Relaxed surfaces of Nb7Cu3O19 (P63/m)

Miller indices refer to the conventional cell with roughly a = 6.2 Å, c = 20.1 Å. A slab's termination, or an adsorbate's site, needn't be the most stable one. Unless it was free, the lattice is the bulk crystal's, which may come from another functional.

A (10-10) slab (12 Cu, 28 Nb and 76 O atoms), relaxed in r2SCAN with the first 42 atoms held:
116
Lattice="6.2329 0 0 0 20.2209 0 0 0 24.6935" pbc="T T F"
O 5.132 5.055 11.012
O 5.473 13.238 10.968
O 5.473 17.093 10.968
O 4.763 1.135 11.288
Nb 5.12 3.169 11.278
Nb 5.12 6.941 11.278
O 4.763 8.976 11.288
Cu 0 0 11.437
Nb 3.116 0 11.437
O 3.116 3.274 11.437
O 3.116 6.837 11.437
Cu 0 10.11 11.437
Nb 3.116 10.11 11.437
O 3.116 13.384 11.437
O 3.116 16.947 11.437
O 1.47 11.245 11.585
Nb 1.113 13.28 11.595
Nb 1.113 17.052 11.595
O 1.47 19.086 11.585
O 0.76 3.127 11.906
O 0.76 6.983 11.906
O 1.101 15.166 11.861
O 4.068 11.245 12.788
O 4.068 19.086 12.788
O 2.422 1.135 12.937
O 2.422 8.976 12.937
O 4.492 15.166 12.969
Nb 4.255 13.28 13.092
Nb 4.255 17.052 13.092
O 4.701 3.127 13.243
O 4.701 6.983 13.243
O 0 12.87 13.236
O 0 17.461 13.236
Nb 2.252 3.169 13.251
Nb 2.252 6.941 13.251
O 2.477 5.055 13.394
O 2.344 13.238 13.712
O 2.344 17.093 13.712
Cu 1.558 0 14.136
Cu 4.675 0 14.136
Cu 1.558 10.11 14.136
Cu 4.675 10.11 14.136
O 1.095 15.166 7.181
O 5.08 1.56 7.312
O 5.335 5.055 7.265
O 5.08 8.551 7.312
O 0.904 11.469 7.504
O 0.904 18.862 7.504
O 1.324 3.151 7.769
O 1.324 6.96 7.769
O 3.073 13.061 7.786
O 3.073 17.27 7.786
Nb 5.606 3.188 7.874
Nb 5.606 6.923 7.874
Nb 1.121 13.28 7.852
Nb 1.121 17.051 7.852
O 5.502 13.372 8.43
O 5.502 16.959 8.43
Cu 4.634 0.137 8.516
Cu 4.634 9.973 8.516
Cu 1.416 10.174 8.71
Cu 1.416 20.158 8.71
O 3.878 3.304 9.015
O 3.878 6.807 9.015
Nb 3.951 13.298 9.451
Nb 3.951 17.033 9.451
Nb 2.086 3.176 9.561
Nb 2.086 6.935 9.561
O 3.726 15.166 9.559
O 6.209 2.824 9.685
O 6.209 7.286 9.685
O 1.547 13.338 9.708
O 1.547 16.993 9.708
O 1.75 5.055 9.834
O 3.84 11.115 9.886
O 3.84 19.217 9.886
O 2.15 1.171 10.009
O 2.15 8.939 10.009
O 0.771 3.066 14.648
O 0.771 7.044 14.648
Nb 0.871 13.261 15.025
Nb 0.871 17.071 15.025
O 4.694 13.432 15.068
O 4.694 16.9 15.068
O 3.097 2.942 15.198
Nb 5.06 3.135 15.156
Nb 5.06 6.975 15.156
O 3.097 7.169 15.198
O 0.615 15.166 15.181
O 4.959 5.055 15.283
O 0.775 11.245 15.288
O 0.775 19.086 15.288
O 5.192 1.004 15.582
O 5.192 9.107 15.582
O 2.39 13.33 16.323
O 2.39 17.002 16.323
Nb 1.622 3.242 16.577
Nb 1.622 6.869 16.577
Nb 5.772 10.67 16.749
Nb 5.772 19.661 16.749
O 6.002 3.155 16.909
O 6.002 6.955 16.909
O 6.063 12.756 16.935
Nb 4.158 13.365 16.856
Nb 4.158 16.967 16.856
O 6.063 17.576 16.935
O 2.058 5.055 17.034
O 4.012 11.41 17.435
O 4.012 18.921 17.435
Cu 2.908 0.229 17.571
O 2.378 2.019 17.627
O 2.378 8.092 17.627
Cu 2.908 9.881 17.571
O 4.281 15.166 17.572
O 0.584 0.01 17.997
O 0.584 10.101 17.997

A (10-10) slab (12 Cu, 28 Nb and 76 O atoms), relaxed in r2SCAN with the first 36 atoms held:
116
Lattice="6.2329 0 0 0 20.2209 0 0 0 25.5757" pbc="T T F"
O 4.068 11.245 11.44
O 4.068 19.086 11.44
O 2.422 1.135 11.589
O 2.422 8.976 11.589
O 4.492 15.166 11.622
Nb 4.255 13.28 11.745
Nb 4.255 17.052 11.745
O 4.701 3.127 11.895
Nb 2.252 3.169 11.903
Nb 2.252 6.941 11.903
O 4.701 6.983 11.895
O 0 12.87 11.888
O 0 17.461 11.888
O 2.477 5.055 12.047
O 2.344 13.238 12.364
O 2.344 17.093 12.364
Cu 1.558 0 12.788
Cu 4.675 0 12.788
Cu 1.558 10.11 12.788
Cu 4.675 10.11 12.788
O 0.772 3.127 13.212
O 0.772 6.983 13.212
O 0.64 15.166 13.529
O 3.116 2.76 13.688
O 3.116 7.351 13.688
O 4.649 13.238 13.681
Nb 0.864 13.28 13.673
Nb 0.864 17.052 13.673
O 4.649 17.093 13.681
Nb 5.094 3.169 13.831
Nb 5.094 6.941 13.831
O 4.857 5.055 13.954
O 0.694 11.245 13.987
O 0.694 19.086 13.987
O 5.281 1.135 14.136
O 5.281 8.976 14.136
O 2.431 7.305 6.74
O 2.572 3.109 6.917
O 4.944 12.336 7.077
O 4.123 15.395 7.576
O 2.323 12.958 7.668
Cu 2.141 11.13 7.824
Cu 5.004 10.821 8.072
Nb 4.028 13.538 8.095
O 1.745 17.031 8.196
O 6.095 2.97 8.295
Nb 1.799 7.132 8.308
O 6.082 7.359 8.3
Nb 1.808 3.312 8.42
Nb 3.58 17.102 8.371
O 3.728 18.995 8.485
O 1.805 5.258 8.567
O 2.11 9.414 8.572
O 2.155 1.206 8.868
O 4.894 9.53 9.438
O 5.81 13.307 9.397
O 5.465 17.061 9.485
O 5.099 5.092 9.734
O 3.292 7.419 9.795
Nb 3.05 0.032 9.87
O 4.788 1.082 9.942
Nb 5.166 3.032 9.934
O 3.208 3.301 9.924
Nb 5.216 6.853 9.915
O 3.24 13.47 9.981
Nb 3.128 9.876 10.11
O 3.088 16.771 10.129
Cu 0.122 10.387 10.166
Nb 0.977 17.068 10.157
O 1.463 19.012 10.2
O 1.684 11.36 10.284
Nb 1.17 13.299 10.346
Cu 6.21 20.151 10.29
O 1.137 15.191 10.511
O 0.826 7.05 10.645
O 0.769 3.178 10.671
O 2.348 13.289 14.905
O 2.29 17.16 14.931
O 1.98 5.08 15.065
Nb 1.946 3.189 15.23
O 1.432 1.25 15.292
Cu 3.139 10.041 15.286
Cu 2.995 0.276 15.41
O 0.029 6.66 15.446
Nb 2.139 6.958 15.419
O 1.653 8.902 15.376
Nb 6.221 19.987 15.466
O 6.11 3.359 15.595
O 4.561 11.193 15.634
Nb 4.183 13.143 15.642
Nb 0.067 10.142 15.706
O 6.141 13.411 15.652
Nb 4.133 16.963 15.661
O 4.25 15.203 15.842
O 6.057 17.53 15.78
O 3.884 6.951 16.091
O 4.456 19.64 16.138
O 3.539 3.196 16.178
O 0.962 11.316 16.707
O 1.312 15.368 17.008
O 1.006 19.525 17.004
O 5.621 8.885 17.09
Nb 5.769 6.991 17.205
Nb 1.308 13.423 17.156
O 3.254 13.081 17.281
Nb 1.317 17.242 17.268
O 3.267 17.469 17.276
O 1.371 6.92 17.38
Cu 4.345 0.711 17.503
Nb 5.322 3.427 17.48
Cu 0.975 1.02 17.752
O 0.794 2.847 17.908
O 5.226 5.285 18
O 4.406 2.226 18.499
O 0.544 13.22 18.659
O 0.685 17.416 18.835

A (10-12) slab (18 Cu, 42 Nb and 114 O atoms), relaxed in r2SCAN with the first 66 atoms held:
174
Lattice="6.2329 0 0 0 22.9223 0 0 0 28.8253" pbc="T T F"
O 2.344 8.064 11.659
O 3.877 0.855 11.881
O 4.492 10.114 11.912
O 0.694 5.542 12.152
O 1.646 2.904 12.275
O 2.165 16.933 12.283
O 5.593 21.375 12.287
O 3.888 19.126 12.406
O 1.47 14.225 12.537
O 0 18.578 12.653
O 4.649 7.444 12.82
Nb 0.864 7.485 12.833
Nb 0 3.834 12.94
Cu 3.116 3.834 12.94
Nb 4.255 11.72 12.909
Cu 0 15.296 12.94
Nb 3.116 15.296 12.94
Nb 5.368 0.184 13.048
Nb 1.978 18.871 12.972
O 1.584 0.225 13.061
O 0 12.014 13.228
O 4.763 16.367 13.344
O 2.344 11.465 13.474
O 4.587 4.765 13.606
O 0.64 9.216 13.594
O 4.068 13.658 13.598
O 5.539 2.127 13.729
O 2.356 6.814 14
O 1.741 20.477 13.969
O 3.888 22.527 14.222
Nb 5.12 18.166 14.293
O 0 6.722 14.482
O 3.116 18.183 14.482
Nb 4.23 6.555 14.573
Nb 0.864 10.812 14.609
O 4.649 10.845 14.636
O 0.952 4.199 14.667
Nb 1.978 22.199 14.749
O 2.422 15.59 14.798
O 0.76 17.834 14.827
O 0 22.627 14.815
O 5.132 19.955 14.947
Cu 1.558 2.563 15.321
Cu 4.675 2.563 15.321
Cu 1.558 14.024 15.321
Cu 4.675 14.024 15.321
O 4.218 8.094 15.696
O 3.116 5.422 15.827
O 2.356 10.215 15.816
O 0.694 12.459 15.845
Nb 1.139 5.85 15.894
O 2.165 0.928 15.976
Nb 2.252 17.237 16.033
O 4.701 17.204 16.007
Nb 5.12 21.494 16.07
O 0 9.866 16.16
O 3.116 21.327 16.16
Nb 4.23 9.883 16.349
O 5.461 5.522 16.42
O 0.76 21.235 16.643
O 1.375 7.572 16.674
O 3.811 3 16.913
O 4.763 0.361 17.037
O 5.281 14.391 17.045
O 2.477 18.833 17.048
O 0.772 16.584 17.168
O 5.189 22.528 6.404
O 4.041 9.891 6.458
O 1.148 14.79 6.558
O 2.249 2.492 6.838
O 5.405 19.88 7.133
O 4.075 6.677 7.259
O 5.028 17.295 7.596
Cu 5.812 6.948 7.785
Nb 4.84 21.647 7.801
Cu 3.35 18.001 7.932
O 2.928 21.518 7.957
Nb 3.764 10.252 8.091
Nb 0.904 14.904 8.235
O 1.823 10.429 8.256
Nb 6.148 18.578 8.259
O 1.857 19.059 8.278
Nb 2.339 3.045 8.434
O 1.196 7.554 8.452
O 4.218 12.046 8.586
O 4.353 3.349 8.66
O 1.889 5.014 8.706
Nb 3.003 6.66 8.68
O 5.281 14.544 8.727
O 1.214 16.684 8.726
O 5.534 9.662 8.953
O 5.148 0.228 9.078
O 2.281 13.896 9.196
O 0.612 2.459 9.263
O 3.23 8.668 9.364
O 0.031 20.512 9.386
Nb 0.984 9.275 9.5
Nb 2.125 20.709 9.504
Nb 4.084 13.524 9.728
O 3.035 1.768 9.818
Nb 5.123 1.86 9.913
Cu 4.614 4.774 9.873
O 5.523 18.152 10.093
O 3.866 20.373 10.177
O 4.112 6.504 10.26
O 1.817 22.374 10.335
Cu 1.102 5.208 10.385
Cu 4.639 16.611 10.525
Cu 1.722 16.896 10.487
O 5.865 12.885 10.816
O 1.271 10.648 10.904
O 6.218 8.135 11.018
O 3.91 15.021 11.143
Nb 4.217 8.313 11.235
O 1.502 19.673 11.223
Nb 5.417 19.821 11.231
Nb 2.009 1.06 11.349
O 5.237 3.464 11.306
O 3.212 12.472 11.322
O 0 1.023 11.394
Nb 1.183 12.349 11.672
O 4.492 11.73 17.303
O 1.54 5.07 17.54
Nb 1.171 9.131 17.581
Nb 6.16 12.685 17.612
O 3.131 16.08 17.645
Cu 6.199 1.292 17.712
Nb 3.142 1.426 17.703
Nb 3.929 5.097 17.708
Nb 5.156 16.518 17.679
Cu 2.983 12.722 17.807
O 4.604 20.6 17.824
Nb 2.341 20.646 17.854
O 3.109 9.365 17.972
O 1.514 13.854 18.204
O 0.972 11.217 18.323
O 1.4 2.224 18.391
O 5.527 9.096 18.356
O 2.425 22.443 18.539
O 3.983 6.801 18.622
O 4.968 17.966 18.694
O 5.341 4.279 18.901
Nb 1.877 15.611 19.016
O 0.812 19.921 18.962
O 1.37 7.874 19.106
O 2.965 4.36 19.221
O 3.914 1.68 19.39
O 6.101 15.603 19.476
Cu 0.817 22.57 19.507
Cu 2.227 10.897 19.619
Nb 5.12 19.967 19.633
Nb 4.244 8.367 19.736
O 5.593 12.925 19.656
O 3.145 19.912 19.732
Nb 1.075 3.607 19.812
Cu 4.758 0.244 20.051
Cu 4.614 11.495 20.149
O 1.978 17.159 20.072
O 3.108 14.777 20.203
O 5.588 21.622 20.395
O 3.606 10.064 20.508
Nb 4.199 3.624 20.593
Nb 4.974 14.467 20.577
O 0.952 5.414 20.664
Nb 1.202 7.198 20.75
Nb 1.617 18.936 20.707
O 5.979 2.756 20.836
O 5.689 8.088 20.913
O 5.939 18.923 21.013
O 2.329 2.966 21.05
O 2.932 7.649 21.19
O 4.343 4.927 21.698
O 5.418 14.374 22.216
O 2.241 19.245 22.262

A (10-11) slab (12 Cu, 28 Nb and 76 O atoms), relaxed in r2SCAN with the first 45 atoms held:
116
Lattice="6.2329 0 0 3.1165 20.929 0 0 0 24.9774" pbc="T T F"
O 4.763 7.318 10.588
O 6.993 5.234 10.671
Nb 2.252 1.202 10.987
O 4.701 1.164 10.968
Nb 3.116 8.376 11.024
Cu 6.233 8.376 11.024
Cu 4.675 18.841 11.024
Cu 7.791 18.841 11.024
Nb 3.981 15.551 11.062
O 7.765 15.589 11.08
O 5.473 11.519 11.378
O 1.47 9.434 11.461
O 2.477 2.987 11.612
O 3.116 11.539 11.869
O 3.811 17.435 11.89
Nb 2.252 4.846 11.96
O 4.701 4.889 11.963
Nb 7.346 11.397 11.995
O 0.772 0.824 12.24
O 2.422 6.893 12.181
O 5.473 15.244 12.372
O 3.116 0.346 12.605
O 4.068 9.124 12.622
O 8.398 19.589 12.619
O 7.334 13.151 12.738
Nb 5.094 0.705 12.849
O 3.116 14.982 12.788
Nb 7.346 15.042 12.968
O 0.772 4.549 13.235
Nb 4.255 11.011 13.441
O 4.857 2.495 13.455
O 6.233 10.578 13.474
O 7.703 17.01 13.483
Cu 1.558 7.68 13.632
Cu 4.675 7.68 13.632
Nb 3.116 18.145 13.632
Cu 6.233 18.145 13.632
Nb 5.094 4.349 13.822
O 3.116 4.782 13.789
O 4.492 12.865 13.809
O 4.763 19.279 13.781
O 2.344 10.811 14.029
Nb 2.003 0.318 14.296
Nb 4.255 14.656 14.414
O 6.233 0.378 14.476
O 4.003 15.753 6.607
O 2.51 6.371 7.15
O 2.256 0.267 7.314
O 5.911 1.833 7.387
O 6.603 16.481 7.553
O 6.875 10.363 7.702
O 4.742 18.577 7.728
O 1.863 3.726 7.801
Nb 1.496 1.904 7.858
Nb 4.714 16.583 7.913
Cu 3.208 19.603 8.012
O 3.053 11.953 8.192
Nb 7.399 12.092 8.374
O 7.57 14.117 8.424
O 7.901 20.559 8.37
Nb 1.795 5.664 8.528
O 6.08 5.959 8.45
Cu 1.408 8.901 8.512
Nb 6.236 19.662 8.555
Cu 5.342 9.846 8.736
O 5.524 12.401 8.952
Nb 5.004 1.772 9.142
O 3.071 1.776 9.189
Nb 7.451 15.788 9.158
O 3.131 16.387 9.23
O 5.146 3.548 9.391
O 7.05 18.187 9.44
O 2.128 7.542 9.532
O 0.729 1.5 9.637
O 5.484 15.748 9.685
O 3.846 9.847 9.866
O 3.175 5.188 9.954
Nb 3.979 11.954 9.983
Nb 5.166 5.447 10.057
O 7.817 11.825 10.138
O 5.4 20.279 10.125
O 3.658 13.792 10.407
O 2.089 2.285 14.545
O 6.292 15.065 14.5
O 4.136 16.734 14.574
O 5.218 6.221 14.662
O 3.724 0.144 15.032
O 6.916 8.352 15.227
O 2.483 14.514 15.177
O 8.759 18.978 15.194
O 6.318 3.76 15.303
Nb 7.112 10.649 15.322
Nb 2.197 3.893 15.392
O 4.896 10.484 15.472
O 6.962 12.335 15.724
Cu 5.543 16.892 15.809
O 3.97 3.86 16.022
O 1.704 5.938 15.974
Nb 6.182 6.787 16.17
O 4.988 14.249 16.225
O 4.427 20.743 16.307
Nb 8.804 20.662 16.341
Cu 3.187 6.906 16.422
Nb 6.995 14.431 16.491
O 2.079 10.085 16.761
O 4.645 7.945 16.91
O 6.916 16.341 16.915
Nb 3.948 9.795 16.984
Nb 5.812 3.445 17.073
O 5.386 1.669 17.189
O 1.443 3.423 17.23
Cu 7.517 17.963 17.37
O 5.698 5.451 17.46
O 8.221 19.593 17.676
O 7.496 13.764 17.982
O 4.576 10.458 18.415

A (10-13) slab (18 Cu, 42 Nb and 114 O atoms), relaxed in r2SCAN with the first 61 atoms held:
174
Lattice="6.2329 0 0 3.1165 25.9059 0 0 0 27.2457" pbc="T T F"
O 6.233 3.488 11.429
O 7.817 23.844 11.603
Nb 5.368 23.871 11.636
Nb 4.255 15.649 11.763
O 2.356 10.626 11.934
O 7.703 18.179 11.859
O 6.873 13.061 11.977
O 7.185 7.933 12.109
O 6.233 15.879 12.131
O 8.398 20.888 12.107
O 2.344 15.294 12.273
Nb 4.23 10.266 12.45
O 6.233 10.447 12.392
O 3.116 1.962 12.512
Nb 5.12 2.143 12.454
Cu 1.558 6.205 12.452
Cu 4.675 6.205 12.452
Nb 3.116 19.158 12.452
Cu 6.233 19.158 12.452
O 3.888 23.021 12.631
O 2.165 4.477 12.795
O 4.068 17.427 12.797
O 6.233 22.436 12.773
O 5.593 25.254 12.927
O 0.76 1.783 12.97
O 4.763 20.136 13.045
Nb 8.21 22.666 13.141
Nb 7.097 14.444 13.268
O 4.649 14.471 13.301
O 3.116 8.921 13.475
Nb 1.139 9.33 13.619
O 4.763 3.725 13.733
O 4.218 11.572 13.837
Nb 2.252 0.91 13.994
O 4.701 0.947 14.013
O 3.811 6.341 14.097
O 5.461 8.911 14.076
O 2.356 13.635 14.344
O 2.422 19.106 14.332
Nb 5.12 21.73 14.309
O 7.974 24.062 14.415
O 3.116 21.713 14.498
Nb 3.116 4.518 14.559
Cu 6.233 4.518 14.559
O 6.233 13.228 14.619
Cu 4.675 17.471 14.559
Cu 7.791 17.471 14.559
O 1.375 10.879 14.702
Nb 4.23 13.211 14.808
O 6.927 15.835 14.785
O 6.993 21.306 14.773
O 0.772 0.124 15.041
O 2.422 2.694 15.02
O 1.532 8.088 15.104
Nb 3.981 8.125 15.123
O 5.132 23.369 15.28
O 1.47 5.31 15.384
Nb 8.21 25.611 15.498
O 3.116 0.114 15.642
O 4.701 20.47 15.817
Nb 8.485 20.497 15.849
O 7.332 19.835 6.056
O 7.035 13.691 6.79
O 1.331 1.459 6.902
O 1.499 5.471 7.066
O 5.029 22.224 7.493
O 5.562 24.757 7.524
O 3.982 1.115 7.64
Nb 5.828 1.616 7.644
O 4.238 16.55 7.724
Nb 7.121 19.623 7.734
O 3.395 13.642 8.005
Cu 3.396 22.891 8.009
O 5.329 19.15 8.143
Nb 2.307 0.489 8.328
Cu 4.695 9.301 8.278
O 4.024 10.972 8.254
Nb 7.718 13.698 8.35
O 2.241 18.489 8.435
O 5.809 3.17 8.514
O 7.431 21.423 8.548
Nb 6.223 23.102 8.52
O 4.114 5.177 8.601
Nb 2.258 5.633 8.593
O 5.487 7.689 8.607
O 8.17 23.891 8.593
O 0.165 0.281 8.774
Cu 2.445 10.194 8.896
Nb 4.089 17.8 8.864
O 6.241 12.525 9.193
Nb 4.27 12.613 9.308
O 7.385 15.284 9.305
O 1.775 7.266 9.461
O 7.037 9.827 9.746
O 1.387 4.461 9.805
Nb 5.295 4.5 9.935
O 2.323 12.367 9.93
O 6.238 24.936 9.888
O 2.07 1.712 9.955
O 5.784 17.276 10.062
Nb 6.25 8.146 10.203
O 5.48 22.48 10.178
Nb 8.356 25.043 10.213
Cu 3.166 8.054 10.35
Cu 4.622 20.868 10.302
Cu 8.108 21.126 10.276
O 3.148 16.717 10.373
O 4.454 14.28 10.495
O 3.762 19.313 10.642
Nb 7.38 16.583 10.712
O 3.848 24.66 10.735
O 3.859 3.631 10.813
O 5.58 6.128 10.813
O 4.776 11.462 10.914
Nb 7.005 11.569 10.923
O 5.026 0.879 11
O 4.653 8.688 11.207
Nb 1.942 3.027 11.317
Nb 7.35 12.333 15.959
O 4.75 14.594 16.103
O 4.129 4.563 16.202
O 5.498 7.195 16.172
O 3.14 12.293 16.22
O 3.815 9.512 16.319
O 5.202 17.35 16.257
Nb 1.106 6.914 16.54
Cu 4.721 2.91 16.627
O 5.609 11.75 16.646
Nb 5.163 24.678 16.639
O 3.125 6.944 16.654
O 5.326 1.217 16.824
Cu 1.918 2.528 16.797
Cu 3.342 15.462 16.825
O 3.118 19.04 16.803
O 7.3 13.989 16.928
O 7.045 19.605 16.896
Nb 6.375 15.895 17.037
O 3.147 24.756 17.006
O 8.556 21.955 17.237
O 7.013 24.378 17.22
O 8.183 16.447 17.397
Nb 5.021 18.918 17.481
Nb 3.993 11.106 17.627
O 1.853 10.79 17.711
O 4.849 23.057 17.773
O 6.374 5.42 17.887
Nb 4.421 6.118 17.889
O 1.192 7.905 18.136
O 1.889 0.143 18.213
Cu 2.208 13.599 18.339
Nb 8.173 18.498 18.341
O 6.348 17.701 18.364
Nb 6.165 0.684 18.511
O 1.137 2.568 18.484
Nb 8.367 23.336 18.515
O 5.706 15.224 18.578
O 3.874 18.065 18.74
O 3.103 5.042 18.809
Nb 7.033 9.66 18.831
O 5.185 10.201 18.773
Cu 4.653 13.819 18.821
O 5.18 20.426 18.799
Cu 3.37 1.039 18.879
O 4.686 7.397 18.99
O 3.538 12.409 18.956
Nb 1.316 4.382 19.067
Nb 5.097 22.147 19.288
O 8.835 25.022 19.43
O 4.991 1.703 19.458
O 8.029 19.665 19.592
O 6.855 22.911 19.575
O 3.369 22.545 19.886
O 1.426 9.784 20.406
O 0.806 4.47 20.684
